Crystal record: Sc2CuS3Se (P-6m2)

The formula and the starting structure were drawn at random, so another structure may well be more stable.

Method
The geometry is from PBE+D3(BJ) (VASP, 500 eV cutoff) under symmetry constraints. Single-point runs followed with PBEsol (GPAW).

Computing times, on virtual CPUs of a shared server
Method | k-points | One run
PBE+D3(BJ) (VASP) | 12×12×3 | not given
PBEsol (GPAW) | 12×12×3 | 3.8 min on 4 CPUs
One run is the wall time to compute the 7-atom cell from scratch, at fixed geometry with those k-points, plus any analysis of its bands, orbitals and charges, which differs between methods.

The density of states is a broadened average over interpolated bands, and can be 20% or more from the value at the Fermi level itself. The formation energy's elemental references include the S8 molecule. The spins were started parallel, and another order may lie lower.

Properties
Property | PBE+D3(BJ) | PBEsol
Formation energy (eV/atom) | −1.324 | n/a
Spin moment per atom (μB) | 0.05 | 0.00
Volume per atom (Å³) | 20.89 | n/a
Density of states at E_F (states/eV per atom) | 0.33 | 0.43

It has no band gap in PBE+D3(BJ), and the states at the Fermi level are mainly Cu d and S p.

Structure
Hexagonal, P-6m2 (No. 187), with a = 3.747 Å, c = 12.025 Å
S 2i (2/3, 1/3, 0.2490), 1b (0, 0, 1/2)
Sc 2h (1/3, 2/3, 0.1500)
Cu 1f (2/3, 1/3, 1/2)
Se 1a (0, 0, 0)